Relaxed structures from a DFT study of a vacancy of O next to interstitial H in Al2O3 (R-3c)

They can include metastable forms, forms that only their symmetry keeps from distorting, and reference structures, such as a clean host or a free molecule. Many lattices were held, and may come from another functional. Learned potentials proposed many of the starting structures, and made any amorphous part.

A supercell with the defect (32 Al, 1 H and 47 O atoms, charge +1), relaxed in r2SCAN:
80
Lattice="4.7596 8.2438 0 9.5191 0 0 4.7596 -2.7479 -8.6642" pbc="T T T"
Al 16.604 4.189 -8.49
Al 9.501 0.005 -8.416
Al 14.279 -0.005 -8.428
Al 11.911 4.131 -8.426
O 5.676 -1.382 -7.58
O 10.435 -1.366 -7.583
O 7.854 -0.098 -7.573
O 12.621 -0.113 -7.586
O 10.194 1.524 -7.572
O 15.011 1.486 -7.578
H 7.942 2.748 -7.581
O 12.815 2.748 -7.581
O 10.196 3.973 -7.59
O 15.012 4.011 -7.583
O 12.623 5.61 -7.576
O 17.372 5.596 -7.588
Al 7.084 1.307 -6.672
Al 11.91 1.365 -6.736
Al 9.501 5.491 -6.747
Al 14.279 5.501 -6.734
Al 7.133 -1.401 -6.253
Al 11.891 -1.375 -6.257
Al 14.272 2.752 -6.256
Al 9.6 2.739 -6.189
O 8.775 4.201 -5.452
O 4.027 -1.501 -5.421
O 8.788 -1.486 -5.414
O 6.411 0.091 -5.397
O 11.166 0.12 -5.424
O 8.589 1.39 -5.441
O 13.364 1.367 -5.416
O 6.418 2.626 -5.432
O 11.209 2.634 -5.399
O 13.555 4.236 -5.414
O 10.967 5.473 -5.421
O 15.735 5.496 -5.416
Al 4.751 -0.011 -4.571
Al 9.522 -0.003 -4.574
Al 7.136 4.12 -4.581
Al 11.917 4.129 -4.555
Al 7.134 1.376 -4.062
Al 11.909 1.376 -4.08
Al 9.522 5.493 -4.095
Al 14.286 5.497 -4.093
O 10.247 1.263 -3.256
O 7.871 2.859 -3.252
O 10.443 4.122 -3.25
O 7.874 5.377 -3.263
O 10.244 6.98 -3.252
O 3.303 0 -3.249
O 8.068 0 -3.249
O 5.485 1.265 -3.245
O 12.633 2.868 -3.235
O 5.683 4.121 -3.249
O 12.631 5.386 -3.246
O 15.006 6.982 -3.241
Al 9.526 2.747 -2.405
Al 4.763 2.751 -2.404
Al 7.15 6.868 -2.417
Al 11.893 6.868 -2.436
Al 4.751 0.01 -1.927
Al 9.522 0.003 -1.924
Al 7.157 4.114 -1.943
Al 11.896 4.124 -1.917
O 1.648 -0.121 -1.074
O 6.411 -0.093 -1.102
O 4.026 1.5 -1.078
O 8.787 1.485 -1.084
O 10.975 2.748 -1.081
O 6.207 2.771 -1.077
O 8.796 4.007 -1.084
O 6.448 5.608 -1.1
O 11.176 5.617 -1.067
O 8.604 6.876 -1.082
O 13.349 6.853 -1.055
O 4.016 4.042 -1.046
Al 4.841 5.505 -0.308
Al 2.372 1.375 -0.241
Al 7.133 1.402 -0.245
Al 9.512 5.492 -0.242

A supercell with the defect (32 Al, 1 H and 47 O atoms, charge +1), relaxed in HSE06:
80
Lattice="4.7596 8.2438 0 9.5191 0 0 4.7596 -2.7479 -8.6642" pbc="T T T"
Al 16.602 4.19 -8.49
Al 9.501 0.005 -8.415
Al 14.279 -0.005 -8.427
Al 11.911 4.131 -8.425
O 5.676 -1.382 -7.58
O 10.435 -1.366 -7.584
O 7.854 -0.098 -7.573
O 12.621 -0.113 -7.586
O 10.193 1.524 -7.572
O 15.01 1.486 -7.578
H 7.945 2.748 -7.581
O 12.815 2.748 -7.581
O 10.195 3.973 -7.59
O 15.012 4.011 -7.583
O 12.623 5.61 -7.577
O 17.371 5.596 -7.588
Al 7.083 1.305 -6.672
Al 11.91 1.365 -6.737
Al 9.5 5.491 -6.748
Al 14.279 5.501 -6.735
Al 7.133 -1.402 -6.252
Al 11.891 -1.375 -6.255
Al 14.272 2.752 -6.254
Al 9.6 2.739 -6.187
O 8.775 4.2 -5.452
O 4.027 -1.502 -5.421
O 8.788 -1.487 -5.414
O 6.411 0.091 -5.397
O 11.166 0.12 -5.424
O 8.588 1.39 -5.441
O 13.363 1.367 -5.416
O 6.418 2.625 -5.431
O 11.209 2.634 -5.399
O 13.555 4.236 -5.414
O 10.966 5.473 -5.42
O 15.735 5.496 -5.416
Al 4.751 -0.011 -4.572
Al 9.521 -0.003 -4.575
Al 7.136 4.12 -4.582
Al 11.917 4.13 -4.556
Al 7.134 1.376 -4.06
Al 11.909 1.376 -4.079
Al 9.522 5.493 -4.093
Al 14.286 5.497 -4.092
O 10.247 1.263 -3.256
O 7.87 2.859 -3.251
O 10.443 4.122 -3.25
O 7.874 5.377 -3.263
O 10.244 6.981 -3.252
O 3.303 0 -3.249
O 8.068 0 -3.249
O 5.485 1.264 -3.245
O 12.633 2.868 -3.235
O 5.683 4.121 -3.249
O 12.631 5.386 -3.246
O 15.006 6.982 -3.241
Al 9.526 2.747 -2.406
Al 4.763 2.751 -2.405
Al 7.15 6.868 -2.418
Al 11.893 6.868 -2.437
Al 4.751 0.01 -1.926
Al 9.522 0.003 -1.923
Al 7.157 4.114 -1.942
Al 11.896 4.124 -1.916
O 1.648 -0.121 -1.074
O 6.411 -0.093 -1.101
O 4.026 1.501 -1.078
O 8.787 1.485 -1.084
O 10.975 2.748 -1.081
O 6.207 2.771 -1.077
O 8.796 4.006 -1.084
O 6.448 5.609 -1.1
O 11.176 5.617 -1.067
O 8.604 6.876 -1.082
O 13.348 6.853 -1.055
O 4.017 4.042 -1.047
Al 4.841 5.505 -0.311
Al 2.372 1.375 -0.242
Al 7.133 1.402 -0.246
Al 9.512 5.492 -0.243

A supercell with the defect (32 Al, 1 H and 47 O atoms, charge +1), relaxed in PBEsol:
80
Lattice="4.7596 8.2438 0 9.5191 0 0 4.7596 -2.7479 -8.6642" pbc="T T T"
Al 16.607 4.185 -8.485
Al 9.502 0.003 -8.414
Al 14.279 -0.004 -8.426
Al 11.909 4.13 -8.423
O 5.678 -1.381 -7.58
O 10.437 -1.367 -7.584
O 7.854 -0.099 -7.574
O 12.62 -0.115 -7.586
O 10.193 1.524 -7.573
O 15.011 1.489 -7.579
H 7.956 2.748 -7.581
O 12.816 2.748 -7.581
O 10.195 3.973 -7.59
O 15.013 4.008 -7.582
O 12.623 5.611 -7.577
O 17.372 5.597 -7.588
Al 7.087 1.311 -6.677
Al 11.908 1.366 -6.739
Al 9.502 5.493 -6.749
Al 14.279 5.5 -6.736
Al 7.134 -1.4 -6.25
Al 11.892 -1.375 -6.254
Al 14.272 2.751 -6.253
Al 9.596 2.74 -6.189
O 8.774 4.203 -5.453
O 4.028 -1.502 -5.42
O 8.789 -1.487 -5.414
O 6.412 0.093 -5.396
O 11.167 0.121 -5.424
O 8.587 1.39 -5.44
O 13.362 1.367 -5.416
O 6.419 2.626 -5.432
O 11.21 2.633 -5.4
O 13.556 4.237 -5.414
O 10.965 5.473 -5.421
O 15.733 5.497 -5.415
Al 4.751 -0.01 -4.572
Al 9.521 -0.003 -4.576
Al 7.135 4.12 -4.582
Al 11.916 4.129 -4.558
Al 7.134 1.375 -4.061
Al 11.909 1.376 -4.079
Al 9.521 5.492 -4.093
Al 14.285 5.498 -4.09
O 10.246 1.262 -3.257
O 7.87 2.861 -3.252
O 10.444 4.122 -3.251
O 7.872 5.376 -3.263
O 10.242 6.981 -3.252
O 3.304 0 -3.249
O 8.07 0 -3.249
O 5.483 1.264 -3.246
O 12.631 2.869 -3.236
O 5.684 4.121 -3.248
O 12.63 5.385 -3.245
O 15.005 6.983 -3.24
Al 9.525 2.746 -2.408
Al 4.762 2.751 -2.406
Al 7.149 6.868 -2.418
Al 11.893 6.869 -2.437
Al 4.751 0.01 -1.925
Al 9.522 0.003 -1.922
Al 7.156 4.114 -1.94
Al 11.895 4.123 -1.916
O 1.649 -0.123 -1.074
O 6.413 -0.094 -1.103
O 4.027 1.501 -1.078
O 8.788 1.486 -1.084
O 10.974 2.747 -1.081
O 6.205 2.771 -1.076
O 8.797 4.005 -1.084
O 6.449 5.609 -1.098
O 11.178 5.617 -1.066
O 8.603 6.876 -1.081
O 13.347 6.853 -1.056
O 4.016 4.039 -1.046
Al 4.837 5.504 -0.309
Al 2.372 1.375 -0.244
Al 7.133 1.4 -0.247
Al 9.512 5.492 -0.244

A supercell with the defect (32 Al, 1 H and 47 O atoms, charge +1), relaxed in RPBE:
80
Lattice="4.7596 8.2438 0 9.5191 0 0 4.7596 -2.7479 -8.6642" pbc="T T T"
Al 16.612 4.177 -8.479
Al 9.503 0.003 -8.415
Al 14.279 -0.004 -8.426
Al 11.908 4.13 -8.423
O 5.674 -1.38 -7.58
O 10.433 -1.368 -7.584
O 7.857 -0.093 -7.576
O 12.622 -0.112 -7.586
O 10.193 1.521 -7.572
O 15.015 1.487 -7.581
H 7.952 2.748 -7.581
O 12.812 2.748 -7.581
O 10.195 3.976 -7.59
O 15.017 4.011 -7.58
O 12.625 5.608 -7.577
O 17.374 5.59 -7.586
Al 7.093 1.319 -6.683
Al 11.907 1.366 -6.739
Al 9.502 5.493 -6.748
Al 14.28 5.5 -6.736
Al 7.133 -1.397 -6.251
Al 11.892 -1.375 -6.254
Al 14.272 2.751 -6.254
Al 9.595 2.742 -6.191
O 8.77 4.2 -5.455
O 4.026 -1.498 -5.42
O 8.786 -1.482 -5.414
O 6.411 0.093 -5.398
O 11.164 0.118 -5.424
O 8.592 1.392 -5.443
O 13.367 1.367 -5.417
O 6.42 2.632 -5.436
O 11.207 2.637 -5.401
O 13.554 4.234 -5.414
O 10.969 5.473 -5.422
O 15.737 5.498 -5.414
Al 4.752 -0.01 -4.573
Al 9.521 -0.002 -4.576
Al 7.135 4.121 -4.581
Al 11.916 4.13 -4.558
Al 7.134 1.375 -4.064
Al 11.909 1.376 -4.079
Al 9.522 5.493 -4.093
Al 14.285 5.498 -4.09
O 10.248 1.265 -3.257
O 7.872 2.857 -3.253
O 10.439 4.122 -3.251
O 7.874 5.379 -3.263
O 10.245 6.977 -3.251
O 3.3 0 -3.249
O 8.066 0 -3.249
O 5.486 1.267 -3.247
O 12.634 2.866 -3.235
O 5.679 4.121 -3.248
O 12.632 5.389 -3.245
O 15.007 6.98 -3.24
Al 9.525 2.746 -2.408
Al 4.762 2.751 -2.405
Al 7.149 6.867 -2.418
Al 11.893 6.869 -2.434
Al 4.752 0.009 -1.925
Al 9.521 0.002 -1.921
Al 7.156 4.114 -1.94
Al 11.895 4.122 -1.917
O 1.646 -0.12 -1.073
O 6.411 -0.094 -1.101
O 4.025 1.497 -1.079
O 8.786 1.481 -1.084
O 10.978 2.746 -1.083
O 6.209 2.77 -1.076
O 8.795 4.008 -1.084
O 6.447 5.605 -1.097
O 11.178 5.61 -1.062
O 8.607 6.876 -1.081
O 13.351 6.852 -1.053
O 4.012 4.043 -1.044
Al 4.836 5.502 -0.307
Al 2.373 1.375 -0.244
Al 7.133 1.397 -0.247
Al 9.513 5.492 -0.244
